Relaxed structures from a DFT study of OH adsorbed on Al/Ni-terminated NiAl(110)

They can include metastable forms and reference structures, such as a clean host or a free molecule. Learned potentials proposed many of the starting structures, and made any amorphous part.

A slab (Al32HNi32O), relaxed in rev-vdW-DF2 with the first 32 atoms held:
66
Lattice="9.9787 0 0 -3.3262 9.408 0 0 0 22.5" pbc="T T F"
Ni 0 0 6
Al 2.495 0 6
Ni 4.989 0 6
Al 7.484 0 6
Al -0.832 2.352 6
Ni 1.663 2.352 6
Al 4.158 2.352 6
Ni 6.652 2.352 6
Ni -1.663 4.704 6
Al 0.832 4.704 6
Ni 3.326 4.704 6
Al 5.821 4.704 6
Al -2.495 7.056 6
Ni 0 7.056 6
Al 2.495 7.056 6
Ni 4.989 7.056 6
Al 0.832 1.176 8.037
Ni 3.326 1.176 8.037
Al 5.821 1.176 8.037
Ni 8.316 1.176 8.037
Ni 0 3.528 8.037
Al 2.495 3.528 8.037
Ni 4.989 3.528 8.037
Al 7.484 3.528 8.037
Al -0.832 5.88 8.037
Ni 1.663 5.88 8.037
Al 4.158 5.88 8.037
Ni 6.653 5.88 8.037
Ni -1.663 8.232 8.037
Al 0.832 8.232 8.037
Ni 3.326 8.232 8.037
Al 5.821 8.232 8.037
Ni 4.992 0.001 10.018
Al 7.489 0.002 10.046
Ni 1.656 2.348 10.033
Al 4.154 2.348 10.043
Ni 6.667 2.341 10.018
Al 9.147 2.347 10.046
Al 5.824 4.708 10.043
Ni 8.315 4.701 10.018
Ni 0 7.056 10.043
Ni 4.991 7.063 10.033
Ni -3.325 9.407 10.036
Al 0.838 4.7 10.061
Ni 3.33 4.701 10.114
Al -2.494 7.057 10.055
Al 2.5 7.051 10.061
Al -0.832 9.407 10.055
Ni 5.046 3.488 11.915
Ni 3.324 1.182 11.978
Ni 8.319 1.173 11.978
Ni -0.012 3.506 11.964
Ni 1.566 5.949 11.966
Ni 6.645 5.88 11.978
Ni -1.675 8.241 11.984
Ni 3.343 8.25 11.965
Al 0.832 1.181 12.178
Al 5.824 1.169 12.159
Al 2.495 3.506 12.214
Al 7.491 3.528 12.159
Al -0.867 5.877 12.155
Al 4.179 5.886 12.214
Al 5.816 8.229 12.178
Al 0.823 8.266 12.155
O 3.008 4.928 13.446
H 2.791 5.081 14.386

A slab (Al32HNi32O), relaxed in rev-vdW-DF2 with the first 32 atoms held:
66
Lattice="9.9787 0 0 -3.3262 9.408 0 0 0 22.5" pbc="T T F"
Ni 0 0 6
Al 2.495 0 6
Ni 4.989 0 6
Al 7.484 0 6
Al -0.832 2.352 6
Ni 1.663 2.352 6
Al 4.158 2.352 6
Ni 6.652 2.352 6
Ni -1.663 4.704 6
Al 0.832 4.704 6
Ni 3.326 4.704 6
Al 5.821 4.704 6
Al -2.495 7.056 6
Ni 0 7.056 6
Al 2.495 7.056 6
Ni 4.989 7.056 6
Al 0.832 1.176 8.037
Ni 3.326 1.176 8.037
Al 5.821 1.176 8.037
Ni 8.316 1.176 8.037
Ni 0 3.528 8.037
Al 2.495 3.528 8.037
Ni 4.989 3.528 8.037
Al 7.484 3.528 8.037
Al -0.832 5.88 8.037
Ni 1.663 5.88 8.037
Al 4.158 5.88 8.037
Ni 6.653 5.88 8.037
Ni -1.663 8.232 8.037
Al 0.832 8.232 8.037
Ni 3.326 8.232 8.037
Al 5.821 8.232 8.037
Ni 1.663 2.349 10.018
Al -0.829 2.357 10.043
Ni -1.661 4.712 10.033
Ni 3.327 4.704 10.043
Al -2.49 7.058 10.046
Ni 0.001 7.055 10.036
Ni 4.992 7.057 10.018
Ni -3.311 9.398 10.018
Al -0.832 9.403 10.046
Ni 1.656 9.403 10.033
Al 4.154 9.404 10.043
Al 4.164 2.348 10.06
Ni 6.657 2.349 10.114
Al 0.833 4.705 10.055
Al 5.827 4.699 10.06
Al 2.494 7.054 10.055
Ni 8.372 1.135 11.914
Ni 3.316 1.155 11.965
Ni -0.007 3.529 11.978
Ni 4.892 3.595 11.965
Ni 1.651 5.889 11.985
Ni 6.669 5.897 11.965
Ni -1.659 8.229 11.978
Ni 3.324 8.238 11.978
Al 0.839 1.176 12.159
Al 5.821 1.155 12.214
Al 2.459 3.525 12.155
Al 7.503 3.534 12.213
Al -0.836 5.877 12.178
Al 4.15 5.913 12.155
Al 0.833 8.237 12.178
Al 5.824 8.225 12.159
O 6.345 2.569 13.45
H 6.122 2.729 14.387

A slab (Al32HNi32O), relaxed in rev-vdW-DF2 with the first 32 atoms held:
66
Lattice="9.9787 0 0 -3.3262 9.408 0 0 0 22.5" pbc="T T F"
Ni 0 0 6
Al 2.495 0 6
Ni 4.989 0 6
Al 7.484 0 6
Al -0.832 2.352 6
Ni 1.663 2.352 6
Al 4.158 2.352 6
Ni 6.652 2.352 6
Ni -1.663 4.704 6
Al 0.832 4.704 6
Ni 3.326 4.704 6
Al 5.821 4.704 6
Al -2.495 7.056 6
Ni 0 7.056 6
Al 2.495 7.056 6
Ni 4.989 7.056 6
Al 0.832 1.176 8.037
Ni 3.326 1.176 8.037
Al 5.821 1.176 8.037
Ni 8.316 1.176 8.037
Ni 0 3.528 8.037
Al 2.495 3.528 8.037
Ni 4.989 3.528 8.037
Al 7.484 3.528 8.037
Al -0.832 5.88 8.037
Ni 1.663 5.88 8.037
Al 4.158 5.88 8.037
Ni 6.653 5.88 8.037
Ni -1.663 8.232 8.037
Al 0.832 8.232 8.037
Ni 3.326 8.232 8.037
Al 5.821 8.232 8.037
Ni 0.004 0.002 10.029
Ni 1.681 2.338 10.036
Al -0.82 2.357 10.038
Ni -1.647 4.709 10.013
Al 0.842 4.697 10.044
Ni 3.345 4.692 10.036
Ni 0.001 7.039 10.013
Al 2.494 7.043 10.038
Al -2.494 7.055 10.05
Ni 4.989 7.052 10.029
Al 4.175 9.396 10.05
Ni 5.002 0.013 10.089
Al 4.171 2.343 10.087
Ni 6.644 2.336 10.089
Al 5.836 4.708 10.06
Al -0.83 9.392 10.06
Ni 3.239 1.108 11.996
Ni 8.371 1.188 11.962
Ni 0.017 3.521 11.974
Ni 5.024 3.632 11.996
Ni 1.675 5.867 11.974
Ni 6.689 5.902 11.989
Ni -1.672 8.191 11.989
Ni 3.334 8.176 11.962
Al 2.473 3.543 12.099
Al 7.536 3.553 12.125
Al 0.826 8.175 12.125
Al 5.961 1.077 12.185
Al 0.837 1.158 12.172
Al -0.812 5.867 12.163
Al 4.176 5.881 12.172
Al 5.823 8.23 12.169
O 4.871 1.85 13.4
H 4.923 1.817 14.372

A slab (Al32HNi32O), relaxed in rev-vdW-DF2 with the first 32 atoms held:
66
Lattice="9.9787 0 0 -3.3262 9.408 0 0 0 22.5" pbc="T T F"
Ni 0 0 6
Al 2.495 0 6
Ni 4.989 0 6
Al 7.484 0 6
Al -0.832 2.352 6
Ni 1.663 2.352 6
Al 4.158 2.352 6
Ni 6.652 2.352 6
Ni -1.663 4.704 6
Al 0.832 4.704 6
Ni 3.326 4.704 6
Al 5.821 4.704 6
Al -2.495 7.056 6
Ni 0 7.056 6
Al 2.495 7.056 6
Ni 4.989 7.056 6
Al 0.832 1.176 8.037
Ni 3.326 1.176 8.037
Al 5.821 1.176 8.037
Ni 8.316 1.176 8.037
Ni 0 3.528 8.037
Al 2.495 3.528 8.037
Ni 4.989 3.528 8.037
Al 7.484 3.528 8.037
Al -0.832 5.88 8.037
Ni 1.663 5.88 8.037
Al 4.158 5.88 8.037
Ni 6.653 5.88 8.037
Ni -1.663 8.232 8.037
Al 0.832 8.232 8.037
Ni 3.326 8.232 8.037
Al 5.821 8.232 8.037
Al 2.503 0 10.048
Ni 1.675 2.347 10.021
Al 4.167 2.335 10.047
Al -0.81 2.377 10.019
Ni 6.664 2.351 10.019
Al 0.831 4.705 10.047
Ni 3.314 4.675 10.005
Al 5.817 4.693 10.038
Ni 8.313 4.708 10.028
Ni 0.002 7.053 10.023
Ni 9.966 0.002 10.078
Al 2.504 7.047 10.075
Al -2.486 7.059 10.054
Ni 5.01 7.067 10.088
Ni 1.683 9.388 10.055
Al 4.164 9.393 10.105
Ni 8.385 1.316 11.918
Ni 6.646 5.858 11.947
Ni 3.342 1.164 11.98
Ni 0.015 3.546 11.977
Ni 4.992 3.499 11.972
Ni 1.647 5.833 11.986
Ni -1.631 8.24 11.976
Al 5.834 1.189 12.122
Al 4.141 5.801 12.08
Ni 3.253 8.19 12.053
Al 0.864 1.191 12.163
Al 2.5 3.506 12.167
Al 7.482 3.551 12.17
Al -0.84 5.883 12.168
Al 0.828 8.209 12.168
Al 5.905 8.213 12.24
O 4.727 8.377 13.606
H 4.705 7.745 14.347
